Relaxed structures from a DFT study of an O vacancy in amorphous In-Ga oxide (In:Ga = 3:1)

They can include metastable forms and reference structures, such as a clean host or a free molecule. Learned potentials proposed many of the starting structures, and made any amorphous part.

A periodic cell (Ga18In54O107, charge +2), relaxed in r2SCAN:
179
Lattice="13.3577 0 0 0 13.3577 0 0 0 13.3577" pbc="T T T"
O 2.073 13.181 0.045
O 8.655 2.299 0.068
In 13.308 4.762 0.15
In 1.211 8.559 0.178
Ga 11.796 10.284 0.237
O 11.451 8.498 0.44
O 11.582 5.905 0.526
O 8.301 8.785 0.475
O 6.447 6.011 0.562
O 2.852 9.996 0.636
O 11.662 3.076 0.881
O 0.15 10.202 0.92
Ga 11.406 13.14 0.888
O 3.447 2.308 1.046
O 10.667 11.462 1.047
In 10.056 4.433 1.072
Ga 4.421 9.163 1.249
In 1.235 1.491 1.329
O 1.526 4.523 1.438
O 13.131 13.265 1.408
O 6.454 3.068 1.546
In 1.351 11.796 1.545
In 6.548 11.937 1.544
O 4.843 13.082 1.703
In 2.756 6.206 1.87
O 1.09 7.548 1.921
In 8.131 1.904 2.023
O 9.351 6.272 1.97
O 5.544 10.243 2.139
O 10.354 0.568 2.203
Ga 4.759 3.014 2.212
In 11.413 7.188 2.228
O 4.299 7.63 2.234
Ga 8.423 9.044 2.237
O 7.726 13.339 2.573
O 4.353 4.781 2.659
O 9.466 3.336 2.83
In 5.922 6.332 2.756
O 8.045 10.751 2.776
O 2.147 0.219 2.875
In 11.387 2.247 2.919
O 0.114 2.289 3.049
In 9.668 12.065 3.019
O 7.158 8.082 3.32
O 9.875 8.505 3.264
In 0.642 4.293 3.428
O 12.144 5.331 3.367
In 0.956 8.83 3.466
O 0.969 10.908 3.474
In 4.138 0.184 3.603
O 4.85 2.136 3.864
O 1.935 5.861 3.914
O 12.433 8.06 3.981
O 11.138 10.979 3.96
In 8.779 6.834 4.131
In 6.33 10.117 4.09
O 7.391 5.283 4.167
Ga 7.263 0.064 4.42
Ga 12.851 11.444 4.442
O 7.498 1.915 4.486
O 5.748 12.368 4.464
In 1.214 1.015 4.626
O 12.784 13.235 4.592
In 3.466 4.748 4.692
O 4.354 9.936 4.734
O 2.014 3.106 4.758
O 4.84 6.502 4.826
O 10.726 2.209 4.917
In 8.973 3.43 5.016
O 8.763 12.569 4.981
In 10.919 9.203 5.087
O 1.895 8.5 5.2
In 12.349 6.273 5.267
Ga 6.03 2.581 5.498
O 3.088 13.333 5.549
O 10.415 7.112 5.577
In 3.854 8.109 5.664
O 7.59 10.134 5.797
O 4.856 3.945 5.97
O 12.766 10.32 5.966
In 11.573 0.754 6.053
In 6.316 5.628 6.111
In 4.026 11.406 6.079
O 12.995 4.525 6.179
O 7.811 7.123 6.348
O 10.074 4.538 6.444
Ga 8.942 11.452 6.448
O 0.277 1.53 6.502
O 7.38 3.753 6.517
O 5.756 1.175 6.66
In 1.311 3.361 6.774
Ga 7.136 8.771 6.94
In 1.004 9.284 6.905
O 10.122 10.066 6.856
O 2.457 5.155 6.993
O 13.277 7.295 7.033
O 10.454 12.669 7.032
O 5.301 8.822 7.063
O 2.372 10.831 7.266
In 3.787 0.833 7.412
In 9.452 6.256 7.418
In 11.621 3.766 7.595
O 2.715 7.95 7.644
O 5.087 12.285 7.624
Ga 1.541 6.548 7.677
In 11.743 11.114 7.849
O 2.939 2.606 7.882
O 5.252 6.101 7.911
O 0.024 12.513 7.916
Ga 6.688 0.224 8.026
O 11.246 1.716 8.041
In 4.174 4.328 8.031
O 8.029 12.012 8.118
O 8.129 1.434 8.168
O 10.242 7.7 8.636
Ga 1.573 11.795 8.584
In 13.22 1.085 8.661
O 0.181 3.157 8.673
In 7.591 3.414 8.723
O 7.571 8.918 8.702
O 13.115 9.632 8.745
In 4.541 7.994 8.841
In 9.73 0.321 8.873
O 5.543 3.193 9.009
In 12.266 7.482 9.01
O 8.782 5.09 9.148
O 11.684 5.269 9.145
O 2.767 13.166 9.052
O 0.923 6.482 9.442
Ga 7.87 10.609 9.387
In 4.61 11.822 9.616
O 11.113 12.28 9.614
O 5.828 0.345 9.705
O 4.034 9.821 9.82
In 0.211 4.584 10.125
In 8.919 7.942 10.21
O 1.232 11.389 10.366
O 6.465 11.098 10.477
O 4.12 6.938 10.572
Ga 0.11 9.857 10.691
O 8.806 0.281 10.845
O 13.3 0.636 10.758
In 5.315 2.234 10.816
In 10.182 4.801 10.79
O 8.851 9.945 10.823
O 10.403 2.681 10.917
O 12.303 8.36 10.909
O 7.462 2.962 10.955
Ga 11.969 12.594 11.177
In 1.994 13.28 11.219
O 1.953 4.643 11.26
In 2.142 6.749 11.28
O 3.323 1.611 11.52
O 1.658 8.953 11.507
In 6.986 12.906 11.473
Ga 8.887 1.933 11.645
O 10.144 6.811 11.595
O 7.259 7.55 11.559
O 3.872 12.116 11.635
O 12.259 4.334 11.698
In 3.485 10.042 11.825
O 12.358 10.939 11.889
In 12.129 2.243 12.213
O 4.947 3.993 12.168
In 7.184 9.682 12.234
In 5.192 6.798 12.366
Ga 11.817 7.289 12.407
O 11.266 0.347 12.501
O 5.968 1.038 12.489
In 2.888 3.408 12.61
O 0.328 6.736 12.572
O 8.829 4.821 12.73
O 5.149 9.006 12.824
O 0.77 2.628 12.983
In 6.909 3.815 12.992
O 7.246 11.594 13.054
O 3.167 6.795 13.181
In 4.132 0.425 13.273
In 8.42 6.798 13.286

A periodic cell (Ga18In54O107, charge +2), relaxed in HSE06:
179
Lattice="13.3577 0 0 0 13.3577 0 0 0 13.3577" pbc="T T T"
O 2.08 13.164 0.045
O 8.579 2.269 0.057
In 0.01 4.811 0.092
In 1.249 8.575 0.174
Ga 11.799 10.275 0.195
O 11.445 8.497 0.441
O 11.62 5.9 0.548
O 6.421 6.033 0.534
O 8.295 8.77 0.486
O 2.875 10.014 0.622
O 0.169 10.222 0.818
O 11.598 3.055 0.907
Ga 11.428 13.116 0.882
O 10.686 11.446 1.029
O 3.432 2.303 1.052
In 10.071 4.463 1.112
In 1.229 1.46 1.333
Ga 4.436 9.195 1.254
O 1.527 4.563 1.421
O 13.148 13.238 1.415
O 6.429 3.095 1.541
In 1.349 11.774 1.527
In 6.556 11.955 1.543
O 4.848 13.086 1.69
In 2.762 6.229 1.868
O 1.134 7.593 1.925
In 8.094 1.941 2.017
O 9.369 6.283 1.985
O 10.393 0.529 2.21
Ga 4.738 3.033 2.212
In 11.408 7.191 2.231
O 4.317 7.642 2.208
Ga 8.425 9.056 2.244
O 5.54 10.278 2.16
O 7.739 0.01 2.548
O 4.335 4.799 2.666
In 5.906 6.358 2.765
O 8.055 10.772 2.759
O 2.154 0.221 2.887
In 11.375 2.224 2.914
O 9.451 3.323 2.857
O 0.104 2.292 3.035
In 9.691 12.053 3.012
O 7.157 8.118 3.322
O 9.872 8.507 3.272
In 0.64 4.298 3.38
O 12.152 5.326 3.385
O 0.946 10.861 3.426
In 0.959 8.789 3.511
In 4.147 0.188 3.587
O 4.857 2.13 3.847
O 1.916 5.863 3.893
O 12.428 8.035 3.988
O 11.152 10.97 3.955
O 7.32 5.365 4.13
In 8.761 6.847 4.127
In 6.34 10.145 4.098
Ga 7.285 0.058 4.388
Ga 12.866 11.428 4.429
O 5.761 12.388 4.437
O 7.498 1.902 4.506
In 1.218 1.035 4.616
O 12.828 13.212 4.622
O 1.986 3.13 4.749
In 3.439 4.777 4.693
O 4.795 6.522 4.845
O 4.393 9.947 4.797
O 10.739 2.162 4.912
O 8.765 12.544 4.96
In 9.003 3.353 5.063
In 10.928 9.197 5.079
O 1.915 8.521 5.231
In 12.316 6.245 5.278
Ga 6.018 2.575 5.487
O 3.1 13.337 5.543
O 10.396 7.099 5.57
In 3.864 8.13 5.708
O 7.588 10.125 5.805
O 4.851 3.953 5.931
O 12.779 10.309 5.955
In 11.613 0.743 6.061
In 6.295 5.638 6.088
In 3.991 11.427 6.088
O 12.979 4.545 6.242
O 7.803 7.104 6.368
Ga 8.945 11.448 6.439
O 0.286 1.536 6.501
O 7.375 3.764 6.487
O 10.081 4.515 6.452
O 5.737 1.197 6.682
In 1.299 3.368 6.767
O 10.146 10.08 6.833
In 0.992 9.276 6.923
O 2.451 5.148 6.992
Ga 7.147 8.762 6.953
O 10.459 12.68 7.018
O 13.279 7.289 7.051
O 5.32 8.775 7.107
O 2.355 10.825 7.268
In 3.78 0.827 7.411
In 9.429 6.227 7.416
In 11.618 3.767 7.631
O 5.078 12.284 7.619
Ga 1.541 6.537 7.684
O 2.71 7.94 7.666
O 2.941 2.605 7.843
In 11.748 11.127 7.835
O 5.243 6.07 7.906
O 0.019 12.525 7.912
Ga 6.681 0.233 8.024
O 11.257 1.72 8.046
In 4.186 4.299 7.987
O 8.037 12.019 8.106
O 8.126 1.439 8.166
O 10.241 7.638 8.647
Ga 1.564 11.803 8.578
In 13.221 1.088 8.667
O 0.199 3.148 8.689
In 7.568 3.406 8.718
O 7.636 8.939 8.692
O 13.097 9.633 8.736
In 9.726 0.321 8.852
In 4.526 7.963 8.856
O 5.533 3.192 9.018
In 12.266 7.459 9.008
O 2.772 13.157 9.037
O 8.804 5.03 9.131
O 11.695 5.25 9.172
Ga 7.882 10.623 9.384
O 0.94 6.442 9.453
In 4.622 11.813 9.61
O 11.111 12.301 9.594
O 5.828 0.338 9.697
O 4.076 9.808 9.83
In 0.213 4.563 10.136
In 8.954 7.977 10.222
O 1.23 11.378 10.35
O 6.484 11.114 10.471
O 4.121 6.93 10.595
O 13.328 0.606 10.733
Ga 0.108 9.847 10.677
O 8.798 0.303 10.827
In 5.308 2.217 10.815
In 10.181 4.805 10.793
O 8.864 9.966 10.825
O 12.306 8.338 10.892
O 10.394 2.708 10.976
O 7.444 2.974 10.954
Ga 11.983 12.602 11.152
In 1.994 13.258 11.213
In 2.14 6.755 11.29
O 1.87 4.662 11.393
O 3.303 1.591 11.514
O 1.668 8.956 11.495
In 7 12.905 11.468
Ga 8.862 1.948 11.641
O 10.144 6.798 11.601
O 7.286 7.585 11.556
O 3.855 12.103 11.611
O 12.266 4.336 11.71
In 3.49 10.041 11.813
O 12.325 10.925 11.836
O 4.928 3.918 12.174
In 7.218 9.696 12.242
In 12.091 2.271 12.283
In 5.185 6.876 12.387
Ga 11.817 7.294 12.413
O 11.314 0.342 12.502
O 5.939 0.998 12.462
In 2.883 3.364 12.611
O 0.329 6.784 12.579
O 8.821 4.82 12.785
O 5.169 9.043 12.828
O 0.74 2.612 13.021
In 6.891 3.819 12.985
O 7.236 11.598 13.053
O 3.158 6.861 13.183
In 4.122 0.413 13.268
In 8.397 6.794 13.285

A periodic cell (Ga18In54O107, charge +2), relaxed in r2SCAN:
179
Lattice="13.3577 0 0 0 13.3577 0 0 0 13.3577" pbc="T T T"
O 2.072 13.152 0.01
O 8.668 2.321 0.103
In 13.304 4.75 0.14
In 1.213 8.556 0.168
Ga 11.796 10.279 0.245
O 11.443 8.492 0.445
O 11.579 5.894 0.52
O 6.447 6.017 0.545
O 8.303 8.777 0.483
O 2.852 10.013 0.621
O 11.671 3.053 0.897
O 0.148 10.185 0.933
Ga 11.392 13.132 0.888
O 10.659 11.451 1.049
O 3.451 2.293 1.053
In 10.067 4.403 1.097
Ga 4.42 9.173 1.238
In 1.223 1.466 1.309
O 1.548 4.523 1.401
O 13.126 13.245 1.392
In 1.352 11.78 1.543
In 6.551 11.937 1.536
O 6.454 3.078 1.552
O 4.825 13.053 1.663
In 2.757 6.216 1.855
O 1.09 7.549 1.914
O 9.36 6.248 1.978
In 8.13 1.928 2.058
O 5.526 10.255 2.144
O 10.354 0.558 2.216
Ga 4.759 3.018 2.219
In 11.411 7.177 2.225
O 4.297 7.64 2.223
Ga 8.41 9.056 2.247
O 4.345 4.788 2.647
O 7.704 13.356 2.564
In 5.914 6.349 2.748
O 2.145 0.195 2.839
O 8.032 10.765 2.771
O 9.498 3.316 2.9
In 11.403 2.208 2.962
O 0.131 2.276 3.041
In 9.662 12.065 3.027
O 7.145 8.103 3.321
O 9.862 8.496 3.264
In 0.66 4.288 3.394
O 12.16 5.32 3.351
In 0.95 8.815 3.468
O 0.971 10.895 3.484
In 4.138 0.182 3.561
O 4.881 2.115 3.856
O 1.927 5.873 3.893
O 12.422 8.051 3.973
O 11.131 10.971 3.953
O 7.321 5.325 4.121
In 8.767 6.814 4.111
In 6.296 10.131 4.097
Ga 7.239 0.054 4.41
Ga 12.844 11.42 4.449
O 5.722 12.367 4.448
O 7.514 1.899 4.511
In 1.232 1.017 4.599
O 12.814 13.212 4.614
O 2.043 3.125 4.712
In 3.473 4.777 4.683
O 4.313 9.941 4.741
O 4.815 6.52 4.835
O 10.797 2.124 4.985
O 8.74 12.565 4.965
In 9.05 3.307 5.114
In 10.893 9.195 5.085
In 12.368 6.266 5.25
O 1.869 8.5 5.218
O 3.066 0.011 5.504
Ga 6.045 2.566 5.515
O 10.418 7.076 5.559
In 3.831 8.116 5.682
O 7.556 10.146 5.79
O 4.881 3.946 5.945
O 12.708 10.283 5.963
In 3.872 11.418 6.033
In 6.33 5.633 6.072
In 11.684 0.68 6.161
O 13.007 4.519 6.159
O 7.83 7.12 6.337
O 0.375 1.538 6.495
O 7.402 3.756 6.514
O 10.094 4.486 6.513
Ga 8.892 11.486 6.452
O 5.782 1.137 6.681
In 1.353 3.4 6.726
O 10.054 10.072 6.843
Ga 7.143 8.767 6.926
In 0.944 9.268 6.914
O 2.498 5.194 6.962
O 13.276 7.273 7.042
O 5.309 8.793 7.063
O 10.373 12.692 7.074
O 2.252 10.862 7.258
In 3.738 0.838 7.414
In 9.475 6.25 7.404
In 11.685 3.736 7.615
Ga 1.555 6.553 7.681
O 2.718 7.964 7.661
O 4.772 12.318 7.655
O 2.988 2.657 7.831
O 5.322 6.079 7.917
In 11.637 11.082 7.883
O 13.191 12.524 7.853
In 4.217 4.336 8.012
Ga 6.767 0.34 8.074
O 11.389 1.691 8.101
O 7.922 12.031 8.092
O 8.206 1.52 8.214
Ga 1.412 11.845 8.524
O 10.253 7.707 8.616
In 0.135 1.109 8.666
O 0.267 3.207 8.652
O 7.585 8.93 8.686
O 13.066 9.625 8.745
In 7.604 3.489 8.754
In 4.567 7.942 8.834
O 2.235 0.139 8.931
In 9.825 0.409 8.922
O 5.568 3.172 9.002
In 12.265 7.468 9.022
O 8.769 5.17 9.185
O 11.693 5.259 9.157
O 0.936 6.482 9.445
Ga 7.921 10.615 9.373
In 4.71 11.709 9.603
O 5.826 0.32 9.688
O 11.001 12.192 9.672
O 4.098 9.746 9.847
In 0.221 4.59 10.138
In 8.907 7.909 10.182
O 1.198 11.395 10.309
O 6.523 11.087 10.489
O 4.128 6.88 10.559
Ga 0.095 9.862 10.683
O 8.799 0.322 10.849
O 13.238 0.636 10.775
In 5.316 2.243 10.824
In 10.196 4.804 10.804
O 8.88 9.918 10.808
O 10.384 2.682 10.906
O 12.302 8.357 10.916
O 7.451 2.994 10.987
Ga 11.929 12.583 11.177
In 1.948 13.291 11.19
O 1.94 4.652 11.302
In 2.147 6.754 11.277
O 3.316 1.61 11.51
O 1.65 8.966 11.494
O 3.822 12.117 11.503
In 7.01 12.907 11.479
O 10.145 6.815 11.592
O 7.263 7.549 11.557
Ga 8.875 1.962 11.677
O 12.258 4.308 11.698
In 3.47 10.044 11.82
O 12.372 10.942 11.904
In 12.126 2.215 12.201
O 4.935 3.978 12.181
In 7.216 9.675 12.229
In 5.199 6.828 12.358
Ga 11.816 7.289 12.411
O 11.224 0.338 12.507
O 5.958 1.018 12.474
In 2.882 3.403 12.628
O 0.325 6.734 12.567
O 8.845 4.821 12.747
O 5.158 9.03 12.817
O 0.768 2.607 12.975
In 6.902 3.854 13.011
O 7.261 11.587 13.05
O 3.165 6.859 13.174
In 4.114 0.432 13.251
In 8.441 6.796 13.288

A periodic cell (Ga18In54O107, charge +2), relaxed in HSE06:
179
Lattice="13.3577 0 0 0 13.3577 0 0 0 13.3577" pbc="T T T"
O 2.076 13.144 0.006
O 8.57 2.269 0.073
In 0.027 4.806 0.069
In 1.248 8.583 0.168
Ga 11.799 10.276 0.21
O 11.634 5.889 0.543
O 6.429 6.029 0.519
O 11.446 8.495 0.451
O 8.299 8.757 0.496
O 2.881 10.024 0.6
O 0.168 10.218 0.84
O 11.606 3.015 0.914
Ga 11.405 13.12 0.882
O 10.677 11.442 1.034
O 3.441 2.294 1.054
In 10.103 4.439 1.135
Ga 4.438 9.197 1.241
In 1.216 1.452 1.314
O 1.546 4.562 1.399
O 13.135 13.237 1.392
In 1.341 11.779 1.532
In 6.553 11.954 1.536
O 6.438 3.101 1.553
O 4.832 13.069 1.651
In 2.765 6.238 1.856
O 1.142 7.603 1.919
In 8.108 1.956 2.042
O 9.388 6.263 1.993
O 10.383 0.523 2.226
Ga 4.746 3.031 2.219
In 11.413 7.183 2.229
O 4.319 7.648 2.2
O 5.52 10.286 2.166
Ga 8.409 9.063 2.255
O 7.716 0.025 2.538
O 4.338 4.801 2.654
O 2.147 0.2 2.844
In 5.904 6.369 2.755
O 8.039 10.78 2.753
O 9.485 3.303 2.91
In 11.391 2.19 2.956
O 0.12 2.283 3.033
In 9.679 12.052 3.018
O 7.144 8.127 3.324
O 9.859 8.502 3.275
In 0.657 4.299 3.357
O 12.166 5.317 3.371
O 0.947 10.858 3.442
In 4.144 0.183 3.548
In 0.956 8.784 3.514
O 4.88 2.107 3.843
O 1.921 5.875 3.877
O 11.14 10.965 3.947
O 12.423 8.028 3.98
O 7.29 5.385 4.104
In 8.758 6.835 4.113
In 6.301 10.165 4.108
Ga 7.26 0.053 4.375
Ga 12.852 11.41 4.439
O 5.739 12.386 4.41
O 7.513 1.889 4.533
In 1.23 1.036 4.589
O 12.849 13.194 4.641
O 2.017 3.149 4.705
In 3.456 4.793 4.679
O 4.347 9.951 4.805
O 4.787 6.529 4.853
O 8.74 12.541 4.942
O 10.799 2.094 4.976
In 9.064 3.26 5.143
In 10.903 9.194 5.077
O 1.894 8.529 5.249
In 12.333 6.241 5.262
O 3.065 0.009 5.491
Ga 6.037 2.553 5.515
O 10.404 7.074 5.56
In 3.846 8.126 5.722
O 7.55 10.138 5.798
O 4.88 3.947 5.91
O 12.716 10.269 5.947
In 3.8 11.422 6.04
In 6.317 5.635 6.059
In 11.707 0.679 6.162
O 12.995 4.54 6.214
O 7.824 7.102 6.358
Ga 8.891 11.485 6.442
O 0.375 1.547 6.489
O 7.396 3.759 6.498
O 10.098 4.473 6.515
O 5.768 1.137 6.702
In 1.34 3.404 6.719
O 10.074 10.089 6.822
Ga 7.154 8.76 6.94
In 0.923 9.253 6.929
O 2.491 5.18 6.97
O 13.282 7.266 7.061
O 5.33 8.741 7.104
O 10.374 12.707 7.057
O 2.206 10.853 7.262
In 3.725 0.823 7.412
In 9.456 6.226 7.406
In 11.681 3.74 7.641
Ga 1.559 6.54 7.692
O 2.722 7.948 7.679
O 4.697 12.3 7.662
O 2.991 2.646 7.786
O 13.172 12.536 7.842
O 5.314 6.041 7.916
In 11.635 11.095 7.87
In 4.228 4.301 7.97
Ga 6.781 0.363 8.08
O 11.395 1.701 8.098
O 7.927 12.04 8.082
O 8.216 1.536 8.214
Ga 1.386 11.856 8.52
O 10.254 7.65 8.632
In 0.134 1.113 8.668
O 0.282 3.201 8.665
O 7.652 8.952 8.677
O 13.04 9.622 8.737
In 7.584 3.489 8.756
O 2.2 0.15 8.917
In 9.828 0.411 8.896
In 4.558 7.903 8.85
O 5.559 3.162 9.007
In 12.267 7.449 9.022
O 8.794 5.117 9.175
O 11.707 5.245 9.179
Ga 7.936 10.631 9.372
O 0.956 6.448 9.46
In 4.731 11.687 9.599
O 5.834 0.303 9.674
O 10.999 12.212 9.652
O 4.147 9.72 9.863
In 0.225 4.573 10.143
In 8.946 7.946 10.201
O 1.176 11.393 10.293
O 6.543 11.098 10.486
O 4.131 6.864 10.585
Ga 0.086 9.854 10.672
O 8.792 0.338 10.821
O 13.251 0.625 10.763
In 5.314 2.22 10.819
In 10.202 4.808 10.809
O 8.892 9.941 10.814
O 12.304 8.336 10.901
O 10.384 2.707 10.957
O 7.437 3.002 10.978
Ga 11.937 12.593 11.156
In 1.941 13.274 11.179
In 2.148 6.765 11.291
O 1.849 4.677 11.442
O 3.297 1.592 11.499
O 1.66 8.974 11.483
O 3.797 12.098 11.464
In 7.029 12.902 11.477
O 10.148 6.8 11.607
O 7.293 7.577 11.555
Ga 8.858 1.971 11.659
O 12.268 4.313 11.706
In 3.481 10.04 11.81
O 12.333 10.929 11.856
O 4.928 3.904 12.183
In 7.248 9.684 12.24
In 12.101 2.238 12.259
O 5.923 0.973 12.44
In 5.199 6.89 12.376
Ga 11.82 7.297 12.422
O 11.255 0.336 12.505
In 2.887 3.364 12.62
O 0.334 6.793 12.578
O 8.847 4.81 12.806
O 5.182 9.054 12.822
O 0.748 2.602 13.009
In 6.893 3.842 13.005
O 7.248 11.588 13.053
In 4.099 0.428 13.249
O 3.166 6.901 13.177
In 8.422 6.785 13.288

A periodic cell (Ga18In54O107, charge +2), relaxed in r2SCAN:
179
Lattice="13.3577 0 0 0 13.3577 0 0 0 13.3577" pbc="T T T"
O 2.001 0.107 0.014
O 8.834 2.322 0.063
In 1.054 8.771 0.13
Ga 11.663 10.44 0.162
In 13.306 4.783 0.28
O 8.193 8.835 0.404
O 0.135 10.619 0.37
O 11.605 6 0.544
O 11.653 8.628 0.534
O 6.541 6.003 0.665
O 11.762 3.161 0.837
O 2.799 10.066 0.804
Ga 11.359 13.352 0.846
O 3.51 2.47 0.854
In 10.114 4.47 1.031
O 10.582 11.655 0.982
O 13.058 0.242 1.373
In 1.29 1.805 1.369
In 1.238 12.077 1.433
O 6.606 3.028 1.489
Ga 4.264 9.104 1.468
In 6.357 11.926 1.641
O 4.73 13.156 1.692
O 1.304 4.598 1.837
In 2.722 6.098 1.901
O 1.229 7.688 1.867
In 8.294 1.895 2.004
Ga 4.872 2.973 2
O 9.362 6.31 1.957
O 10.293 0.687 2.226
Ga 8.308 9.057 2.174
In 11.37 7.23 2.263
O 5.351 10.247 2.314
O 7.679 0.013 2.478
O 4.459 4.752 2.471
O 4.12 7.604 2.525
In 5.918 6.322 2.709
O 7.933 10.761 2.723
O 2.083 0.339 2.775
O 9.527 3.401 2.763
In 11.483 2.323 2.856
In 9.563 12.121 2.914
O 0.157 2.449 3.167
O 9.805 8.587 3.191
O 0.742 11.005 3.208
O 7.127 8.026 3.287
O 12.1 5.476 3.444
In 0.844 8.965 3.377
In 4.048 0.194 3.63
O 4.612 2.237 3.661
In 0.622 4.447 3.84
O 11.08 11.079 3.814
O 12.385 8.148 3.97
O 2.359 5.843 4.153
In 8.784 6.933 4.158
In 6.253 10.153 4.173
Ga 7.195 0.126 4.344
Ga 12.764 11.581 4.326
O 5.747 12.377 4.275
O 7.725 5.193 4.387
O 12.728 0.001 4.468
In 3.821 4.2 4.468
In 1.206 1.068 4.604
O 7.485 1.942 4.611
O 10.801 2.419 4.847
O 5.084 6.184 4.761
O 2.068 3.117 4.855
O 8.7 12.604 4.874
In 9.095 3.612 4.953
In 3.518 7.54 4.966
In 10.864 9.351 4.957
O 1.873 8.783 5.086
O 4.574 9.39 5.098
O 2.918 0.037 5.413
In 12.138 6.348 5.361
O 10.329 7.39 5.633
O 7.505 10.161 5.829
O 12.731 10.446 5.855
In 11.615 0.923 5.955
Ga 6.424 2.471 6.048
O 13.196 4.627 5.988
O 5.081 3.738 6.076
In 6.464 5.511 6.182
O 10.301 4.899 6.323
Ga 8.859 11.528 6.333
O 0.282 1.519 6.518
O 7.757 7.17 6.509
O 7.677 3.715 6.742
O 10.058 10.179 6.697
O 5.836 0.897 6.772
In 0.85 9.298 6.809
In 1.422 3.271 6.861
In 4.157 10.293 6.855
O 10.477 12.795 6.881
O 0.005 7.331 7.033
Ga 7.229 8.865 7.098
In 3.711 0.467 7.255
O 3.002 7.744 7.337
In 11.738 3.954 7.488
O 2.471 4.99 7.452
In 9.493 6.436 7.524
Ga 1.636 6.56 7.715
O 2.264 10.523 7.692
In 11.645 11.177 7.726
O 4.878 12.032 7.741
O 11.158 1.992 7.757
O 3.059 2.321 7.81
O 5.514 8.986 7.758
O 5.484 5.735 8.041
O 7.954 12.007 7.985
O 13.296 12.524 7.99
In 4.234 4.029 8.101
Ga 6.774 0.105 8.162
O 8.106 1.412 8.356
In 9.87 0.481 8.626
O 0.128 3.27 8.556
In 13.066 1.162 8.737
O 8.096 9.104 8.668
O 12.921 9.724 8.729
In 4.629 7.462 8.757
O 10.347 7.775 8.831
Ga 1.402 11.756 8.752
In 7.767 3.448 8.928
O 5.725 2.959 9.004
O 11.801 5.395 9.114
In 12.373 7.567 9.116
O 2.734 13.021 9.131
O 8.899 5.169 9.21
Ga 8.621 10.753 9.272
O 10.28 11.512 9.394
O 0.978 6.673 9.469
In 4.529 11.88 9.81
O 11.478 0.369 9.867
O 6.079 13.333 9.907
In 0.344 4.627 10.059
In 8.934 8.085 10.364
O 0.995 11.44 10.541
O 0.455 1.421 10.683
O 4.183 6.995 10.659
O 5.141 10.085 10.672
Ga 12.999 10.199 10.651
O 2.243 4.671 10.835
In 10.356 4.924 10.803
In 5.491 2.159 10.863
O 10.519 2.818 10.881
O 7.668 2.739 10.988
O 8.386 10.183 11.019
O 9.016 0.038 11.095
O 12.465 8.483 11.058
Ga 10.813 12.557 11.093
In 1.948 0.128 11.221
In 2.194 6.753 11.353
O 3.513 1.735 11.474
O 7.251 7.441 11.536
O 2.008 8.852 11.64
Ga 9.228 1.841 11.703
O 12.397 4.456 11.666
O 10.219 6.962 11.675
O 11.647 11.032 11.722
O 3.681 12.202 11.73
In 7.141 12.838 11.711
In 12.37 2.267 12.008
O 5.27 4.12 12.037
In 3.591 10.085 12.107
In 6.738 9.471 12.173
In 5.222 6.414 12.394
O 11.158 0.569 12.492
In 3.048 3.652 12.454
Ga 11.901 7.352 12.497
O 6.064 1.017 12.571
O 8.919 4.885 12.679
O 0.415 6.758 12.655
In 7.144 3.713 12.943
O 0.944 2.953 13.009
O 6.606 11.408 13.02
O 4.967 8.618 13.134
In 4.102 0.522 13.25
O 3.252 5.886 13.171
In 8.43 6.828 13.323
